Relaxed structures from a DFT study of one Hf atom on free-standing pristine monolayer 1H-WS2

They can include metastable forms and reference structures, such as a clean host or a free molecule. Learned potentials proposed many of the starting structures, and made any amorphous part.

A slab (HfS54W27, net moment 2 μB), relaxed in r2SCAN+rVV10:
82
Lattice="14.2655 8.2362 0 -14.2655 8.2362 0 0 0 17" pbc="T T F"
S 1.569 0.919 6.139
S -6.336 3.662 6.115
S -3.166 3.657 6.122
S 0.002 3.663 6.135
S 3.173 3.66 6.112
S 6.338 3.659 6.11
S -7.932 6.409 6.114
S -4.757 6.4 6.115
S -1.586 6.403 6.115
S 1.587 6.408 6.108
S 4.758 6.404 6.108
S 7.931 6.408 6.109
S -6.345 9.148 6.109
S -3.174 9.146 6.106
S 0 9.144 6.106
S 12.686 9.146 6.133
S -9.521 9.155 6.118
S 3.174 9.15 6.104
S 6.345 9.152 6.108
S 9.518 9.155 6.118
S -4.758 11.892 6.104
S -1.586 11.889 6.102
S 1.587 11.891 6.103
S 4.758 11.897 6.107
S -3.172 14.635 6.103
S 0.001 14.628 6.098
S 3.166 14.641 6.11
W -3.167 1.834 7.691
W -0.017 1.848 7.688
W 3.167 1.85 7.685
W -7.927 4.576 7.674
W -4.755 4.575 7.683
W -1.586 4.585 7.692
W 1.599 4.59 7.68
W 4.758 4.578 7.676
W -9.519 7.323 7.678
W -6.343 7.32 7.675
W -3.173 7.322 7.675
W 0.001 7.319 7.676
W 3.174 7.324 7.671
W 6.343 7.321 7.671
W 9.516 7.319 7.675
W -7.925 10.066 7.674
W -4.758 10.064 7.67
W -1.586 10.061 7.667
W 1.586 10.063 7.667
W 4.757 10.066 7.67
W 7.924 10.066 7.676
W -6.339 12.811 7.67
W -3.172 12.804 7.667
W -0.001 12.801 7.668
W 3.17 12.807 7.67
W -1.576 15.527 7.664
W 1.565 15.532 7.669
S -7.931 6.406 9.238
S -4.759 6.409 9.241
S -1.59 6.424 9.247
S 1.594 6.423 9.243
S 4.76 6.41 9.236
S 7.928 6.404 9.234
S 6.338 9.15 9.236
S 9.502 9.148 9.243
S -9.509 9.155 9.241
S -6.34 9.15 9.237
S -3.172 9.154 9.234
S 0.001 9.151 9.233
S 3.172 9.154 9.233
S -7.92 11.898 9.237
S -4.756 11.893 9.233
S -1.587 11.888 9.231
S 1.585 11.888 9.232
S 4.754 11.894 9.235
S 7.921 11.896 9.241
S -3.17 14.627 9.236
S -0.004 14.62 9.244
S 3.163 14.633 9.237
S -3.172 3.665 9.259
S 0.01 3.744 9.335
S 3.177 3.673 9.253
S -12.68 9.139 9.282
S 12.655 9.114 9.299
Hf -0.04 1.889 10.902

A slab (HfS54W27, net moment 2 μB), relaxed in r2SCAN+rVV10:
82
Lattice="14.2655 8.2362 0 -14.2655 8.2362 0 0 0 17" pbc="T T F"
S -11.046 6.405 5.735
S 11.044 6.405 5.735
S -0.001 14.679 5.709
S -1.59 0.953 5.772
S 1.587 0.953 5.772
S -6.337 3.68 5.799
S -3.175 3.675 5.804
S -0.001 3.677 5.8
S 3.173 3.675 5.804
S 6.335 3.68 5.799
S -7.911 6.426 5.795
S -4.748 6.428 5.806
S -1.584 6.425 5.808
S 1.582 6.425 5.808
S 4.746 6.428 5.806
S 7.909 6.426 5.794
S -9.506 9.176 5.793
S -6.337 9.169 5.799
S -3.161 9.178 5.799
S -0.001 9.179 5.801
S 3.159 9.178 5.799
S 6.335 9.169 5.799
S 9.504 9.176 5.792
S -4.763 11.908 5.786
S -1.551 11.941 5.783
S 1.549 11.941 5.783
S 4.761 11.908 5.786
W -0.001 1.833 7.338
W -9.509 7.336 7.347
W 9.507 7.336 7.347
W -3.167 12.843 7.331
W 3.166 12.843 7.331
W -0.001 12.943 7.343
W -1.623 15.522 7.255
W 1.621 15.522 7.255
W -3.186 1.839 7.359
W 3.184 1.839 7.359
W -7.926 4.595 7.356
W -4.755 4.595 7.368
W -1.586 4.588 7.368
W 1.584 4.588 7.368
W 4.753 4.595 7.368
W 7.924 4.595 7.356
W -6.337 7.341 7.365
W -3.165 7.349 7.368
W -0.001 7.348 7.368
W 3.163 7.349 7.368
W 6.335 7.341 7.365
W -7.922 10.085 7.362
W -4.751 10.088 7.358
W -1.578 10.111 7.355
W 1.576 10.111 7.355
W 4.749 10.088 7.358
W 7.92 10.085 7.362
S -6.347 3.68 8.926
S -3.173 3.671 8.927
S -0.001 3.658 8.919
S 3.171 3.671 8.927
S 6.345 3.68 8.926
S -7.933 6.424 8.921
S -4.752 6.43 8.93
S -1.583 6.426 8.93
S 1.581 6.426 8.93
S 4.75 6.43 8.93
S 7.931 6.424 8.921
S -12.683 9.126 8.919
S 12.681 9.126 8.92
S -9.5 9.159 8.921
S -6.334 9.174 8.925
S -3.159 9.192 8.925
S -0.001 9.195 8.924
S 3.157 9.192 8.925
S 6.332 9.174 8.925
S 9.498 9.159 8.921
S -4.743 11.924 8.91
S 4.74 11.924 8.91
S -1.562 11.985 8.898
S 1.56 11.985 8.898
S -3.137 14.646 8.899
S 3.135 14.646 8.899
Hf -0.001 15.422 9.593
S -0.007 13.98 11.291

A slab (HfS54W27, net moment 2 μB), relaxed in r2SCAN+rVV10:
82
Lattice="14.2655 8.2362 0 -14.2655 8.2362 0 0 0 17" pbc="T T F"
S -1.572 0.91 6.129
S 0.018 3.63 6.139
S -6.326 3.654 6.102
S -3.158 3.657 6.101
S 3.195 3.657 6.101
S -11.082 6.399 6.114
S -7.912 6.4 6.105
S -4.738 6.398 6.103
S -1.567 6.387 6.112
S 1.603 6.387 6.112
S 4.774 6.398 6.103
S 7.949 6.4 6.105
S -12.657 9.146 6.129
S -9.486 9.143 6.102
S -6.318 9.143 6.101
S -3.147 9.141 6.106
S 0.018 9.133 6.112
S 3.184 9.141 6.106
S 6.354 9.143 6.101
S 9.522 9.143 6.101
S -7.903 11.891 6.102
S -4.732 11.888 6.104
S -1.562 11.89 6.113
S 1.598 11.89 6.113
S 4.768 11.888 6.104
S -3.147 14.635 6.114
S 0.018 14.639 6.121
W -3.175 1.836 7.667
W 0.018 1.786 7.685
W -7.911 4.568 7.666
W -4.744 4.569 7.669
W -1.592 4.556 7.674
W 1.629 4.556 7.674
W 4.781 4.569 7.669
W -12.658 7.312 7.691
W -9.492 7.315 7.672
W -6.323 7.314 7.665
W -3.154 7.311 7.67
W 0.018 7.301 7.676
W 3.19 7.311 7.67
W 6.359 7.313 7.665
W 9.529 7.315 7.672
W -11.054 10.072 7.667
W -7.9 10.059 7.665
W -4.734 10.057 7.667
W -1.566 10.055 7.673
W 1.602 10.055 7.673
W 4.771 10.057 7.667
W 7.936 10.059 7.665
W -6.318 12.804 7.666
W -3.152 12.8 7.673
W 0.018 12.804 7.681
W 3.189 12.8 7.673
W -1.571 15.548 7.691
S -6.33 3.654 9.231
S -3.171 3.654 9.246
S 3.208 3.654 9.246
S -7.906 6.398 9.23
S -4.742 6.4 9.232
S -1.575 6.393 9.237
S 1.611 6.393 9.237
S 4.779 6.4 9.232
S 7.943 6.398 9.23
S -9.476 9.145 9.236
S -6.319 9.142 9.23
S -3.153 9.141 9.234
S 0.018 9.136 9.235
S 3.189 9.141 9.234
S 6.355 9.142 9.23
S 9.512 9.145 9.236
S -7.899 11.89 9.231
S -4.739 11.885 9.233
S -1.568 11.883 9.239
S 1.605 11.883 9.239
S 4.775 11.885 9.232
S -3.164 14.623 9.243
S 3.2 14.623 9.243
S 0.018 3.649 9.275
S -12.596 9.124 9.316
S 12.633 9.125 9.315
S 0.018 14.631 9.256
Hf 0.018 1.739 10.899

A slab (HfS54W27), relaxed in r2SCAN+rVV10:
82
Lattice="14.2655 8.2362 0 -14.2655 8.2362 0 0 0 17" pbc="T T F"
S -6.351 3.675 6.337
S 6.321 9.152 6.337
S 9.498 9.158 6.334
S -1.558 0.97 6.4
S 0.007 3.642 6.413
S 3.149 3.63 6.408
S -3.171 3.689 6.351
S 6.332 3.655 6.379
S -7.936 6.421 6.365
S -4.752 6.437 6.353
S -1.585 6.415 6.379
S 1.566 6.396 6.381
S 4.729 6.386 6.353
S 7.9 6.392 6.351
S -9.539 9.162 6.409
S -6.342 9.172 6.381
S -3.155 9.184 6.408
S -0.024 9.169 6.409
S 3.151 9.152 6.364
S -4.736 11.899 6.413
S 4.726 11.913 6.376
S -3.205 14.59 6.4
S -12.697 9.088 6.513
S -1.54 11.942 6.512
S 1.543 11.932 6.481
S 3.118 14.66 6.481
S -0.047 14.669 6.683
W -3.203 1.865 7.912
W -7.924 4.577 7.918
W -4.769 4.599 7.904
W -1.595 4.587 7.944
W 4.745 4.573 7.941
W 7.91 4.577 7.943
W -6.338 7.33 7.926
W -3.174 7.33 7.941
W 3.163 7.313 7.926
W 6.312 7.32 7.904
W 9.463 7.331 7.912
W 4.754 10.063 7.918
W 7.91 10.075 7.897
W 3.165 1.829 8.01
W 0.005 1.855 8.021
W 1.58 4.582 7.966
W -9.483 7.328 7.964
W -0.007 7.322 7.952
W 12.483 7.435 7.982
W 1.592 10.038 7.963
W -7.93 10.071 7.953
W -4.764 10.067 7.966
W -1.587 10.07 8.01
W -3.19 12.794 8.021
W 3.193 12.798 8.005
W -12.642 7.306 8.151
W 0.032 12.785 8.151
S -6.34 3.662 9.466
S -3.21 3.692 9.48
S -0.012 3.714 9.542
S 3.174 3.686 9.535
S 6.329 3.669 9.509
S -7.889 6.395 9.497
S -4.763 6.409 9.488
S -1.598 6.41 9.509
S 1.588 6.419 9.511
S 4.748 6.41 9.488
S 7.878 6.424 9.48
S -6.35 9.141 9.511
S -3.19 9.134 9.535
S 0.008 9.126 9.539
S 3.197 9.124 9.497
S 6.339 9.15 9.466
S -9.485 9.155 9.54
S 9.47 9.174 9.474
S -4.808 11.88 9.542
S 4.804 11.868 9.51
S 1.593 0.953 9.627
S -1.643 1.064 9.595
S -10.942 6.387 9.583
S 10.936 6.381 9.595
S 1.677 11.773 9.582
S -1.614 11.87 9.627
S 0.63 14.277 10.141
Hf -1.297 15.39 10.666

A slab (HfS54W27, net moment 2 μB), relaxed in r2SCAN+rVV10:
82
Lattice="14.2655 8.2362 0 -14.2655 8.2362 0 0 0 17" pbc="T T F"
S -3.495 14.319 6.434
S -1.505 1.374 6.608
S -6.326 3.66 6.741
S 7.76 6.297 6.681
S 6.351 9.117 6.735
S 9.624 9.124 6.732
S -3.172 3.805 6.77
S 4.704 6.337 6.796
S -7.925 6.408 6.822
S 1.583 6.405 6.824
S -4.758 6.468 6.788
S -1.573 6.462 6.807
S 3.184 9.13 6.778
S -6.382 9.15 6.832
S -3.165 9.18 6.827
S 0.003 9.168 6.827
S -7.993 11.824 6.829
S -4.807 11.8 6.806
S 4.764 11.886 6.801
S 3.136 3.571 6.896
S 0.038 3.743 6.864
S -9.58 9.127 6.915
S -1.49 11.916 6.881
S 1.584 11.928 6.922
S 3.177 14.614 6.916
S -12.742 9.045 7.072
S -0.145 14.776 7.441
W 11.984 7.697 7.536
W 9.358 7.172 8.184
W -3.108 2.014 8.34
W 7.87 4.543 8.344
W -4.775 4.628 8.327
W 6.316 7.281 8.314
W 4.795 10.028 8.327
W 7.958 10.039 8.273
W -3.187 12.755 8.314
W 6.378 12.78 8.347
W 4.73 4.537 8.408
W 1.605 4.614 8.43
W -1.587 4.668 8.392
W -9.464 7.281 8.448
W -6.335 7.327 8.379
W 0.007 7.344 8.387
W 3.178 7.313 8.362
W -3.166 7.352 8.374
W -7.951 10.036 8.43
W -4.782 10.042 8.396
W 1.635 10.021 8.381
W -1.581 10.073 8.411
W 3.25 12.765 8.45
W -0.071 1.995 8.518
W -11.132 10.029 8.524
W 0.044 12.709 8.611
W 1.763 15.404 8.669
S 11.13 6.511 9.622
Hf -0.868 15.856 9.728
S 9.542 9.081 9.768
S -3.234 3.804 9.932
S -4.753 6.424 9.926
S 4.761 6.402 9.924
S 7.89 6.382 9.891
S 3.24 9.117 9.923
S 6.402 9.121 9.86
S 4.86 11.81 9.936
S 7.96 11.837 9.875
S -4.776 11.908 9.913
S 3.167 3.67 10.023
S 0.012 3.834 10.016
S -7.846 6.346 9.953
S -1.589 6.472 9.959
S 1.605 6.457 9.96
S -9.494 9.117 10.032
S -6.344 9.133 9.974
S -3.18 9.152 9.959
S 0.023 9.151 9.955
S 1.726 11.72 10.012
S -7.932 11.884 9.963
S -1.652 11.864 10.014
S 1.486 0.891 10.12
S -10.857 6.288 10.108
S -1.688 1.529 10.347
S 0.551 14.172 10.566

A slab (HfS54W27, net moment 2 μB), relaxed in r2SCAN+rVV10:
82
Lattice="14.2655 8.2362 0 -14.2655 8.2362 0 0 0 17" pbc="T T F"
S -3.272 14.076 5.965
W 11.14 7.421 7.379
S -1.57 0.964 7.707
S -3.152 3.682 7.748
S 9.531 9.209 7.663
S -6.332 3.659 7.758
S 0.034 3.672 7.763
S 3.192 3.663 7.765
S -11.063 6.4 7.78
S -7.9 6.407 7.758
S -4.735 6.414 7.753
S -1.561 6.414 7.76
S 1.603 6.42 7.763
S 4.768 6.407 7.769
S 7.924 6.408 7.793
S -12.645 9.138 7.786
S 6.338 9.146 7.769
S -9.488 9.153 7.766
S -6.319 9.16 7.755
S -3.147 9.163 7.761
S 0.017 9.167 7.774
S 3.187 9.155 7.772
S -7.907 11.9 7.765
S -4.73 11.918 7.777
S -1.559 11.93 7.796
S 1.606 11.892 7.792
S 4.769 11.897 7.772
S 0.056 14.604 7.814
W -3.174 1.875 9.329
W 0.041 1.853 9.34
W -7.904 4.578 9.325
W -4.739 4.581 9.313
W -1.564 4.579 9.321
W 1.609 4.591 9.326
W 4.771 4.577 9.331
W -9.471 7.32 9.33
W -6.316 7.327 9.318
W -3.151 7.327 9.32
W 0.017 7.33 9.328
W 3.185 7.324 9.332
W 6.337 7.324 9.345
W -11.069 10.072 9.333
W -7.902 10.068 9.323
W -4.737 10.07 9.322
W -1.574 10.077 9.338
W 1.611 10.06 9.344
W 4.772 10.068 9.337
W 7.929 10.059 9.326
W -6.325 12.815 9.333
W 3.202 12.808 9.348
W -3.148 12.863 9.33
W -12.617 7.316 9.366
W 9.479 7.337 9.38
W 0.031 12.783 9.379
Hf -1.521 15.513 9.552
S 1.614 0.931 10.902
S -6.324 3.654 10.883
S -3.163 3.69 10.887
S 0.032 3.68 10.894
S 3.189 3.667 10.894
S -11.023 6.404 10.912
S -7.887 6.408 10.889
S -4.736 6.41 10.88
S -1.57 6.41 10.885
S 1.599 6.414 10.894
S 4.755 6.401 10.9
S 7.881 6.374 10.93
S 3.194 9.146 10.904
S -9.479 9.156 10.892
S -6.317 9.155 10.886
S -3.159 9.152 10.889
S 0.01 9.153 10.9
S 6.358 9.16 10.902
S 9.522 9.183 10.895
S -7.907 11.89 10.891
S -4.718 11.904 10.88
S -1.61 11.904 10.905
S 1.632 11.867 10.922
S 4.79 11.896 10.902
S -1.581 1.056 10.972
S 10.979 6.366 11.008
S 0.172 14.571 11.035

A slab (HfS54W27, net moment 2 μB), relaxed in r2SCAN+rVV10:
82
Lattice="14.2655 8.2362 0 -14.2655 8.2362 0 0 0 17" pbc="T T F"
S -0.013 13.975 5.708
Hf -0.021 15.409 7.412
S -0.021 3.646 8.084
S -3.193 3.659 8.075
S 3.152 3.659 8.075
S 6.325 3.668 8.078
S -7.952 6.412 8.082
S -4.771 6.418 8.073
S -1.603 6.414 8.072
S 1.562 6.415 8.072
S 4.73 6.418 8.073
S 7.911 6.411 8.082
S -12.703 9.114 8.084
S -9.52 9.147 8.082
S 9.479 9.147 8.082
S 12.661 9.113 8.084
S -6.354 9.162 8.079
S -3.179 9.18 8.079
S -0.021 9.183 8.079
S 3.137 9.18 8.078
S 6.313 9.162 8.078
S -4.762 11.911 8.093
S 4.721 11.912 8.093
S 7.899 11.904 8.078
S -1.583 11.973 8.104
S 1.54 11.974 8.105
S -3.157 14.633 8.103
S 3.117 14.634 8.104
W 3.164 1.827 9.644
W -4.774 4.583 9.635
W -1.606 4.576 9.635
W 1.564 4.576 9.635
W 4.733 4.583 9.635
W 7.904 4.583 9.648
W -6.357 7.328 9.638
W -3.185 7.336 9.635
W -0.021 7.336 9.635
W 3.144 7.337 9.635
W 6.316 7.329 9.638
W -7.942 10.073 9.642
W -4.771 10.076 9.645
W -1.598 10.099 9.648
W 1.556 10.099 9.648
W 4.729 10.076 9.645
W 7.901 10.073 9.641
W 11.06 10.063 9.644
W 6.32 12.819 9.647
W -0.02 1.821 9.665
W -9.529 7.324 9.657
W 9.488 7.324 9.656
W -3.187 12.831 9.672
W 3.146 12.831 9.672
W -0.022 12.929 9.66
W -1.643 15.509 9.748
W 1.602 15.512 9.748
S -1.609 0.94 11.23
S 1.568 0.942 11.231
S -6.356 3.668 11.204
S -3.194 3.662 11.199
S -0.021 3.665 11.202
S 3.153 3.663 11.199
S 6.315 3.668 11.205
S -7.931 6.413 11.209
S -4.767 6.415 11.198
S -1.603 6.413 11.195
S 1.562 6.413 11.195
S 4.726 6.416 11.197
S 7.89 6.414 11.209
S -9.525 9.165 11.211
S -6.357 9.156 11.204
S -3.181 9.166 11.204
S -0.021 9.167 11.202
S 3.139 9.166 11.204
S 6.315 9.157 11.204
S 9.484 9.164 11.21
S -4.783 11.896 11.218
S -1.572 11.928 11.22
S 1.53 11.929 11.22
S 4.741 11.896 11.217
S -11.066 6.392 11.268
S 11.024 6.393 11.268
S -0.02 14.668 11.292
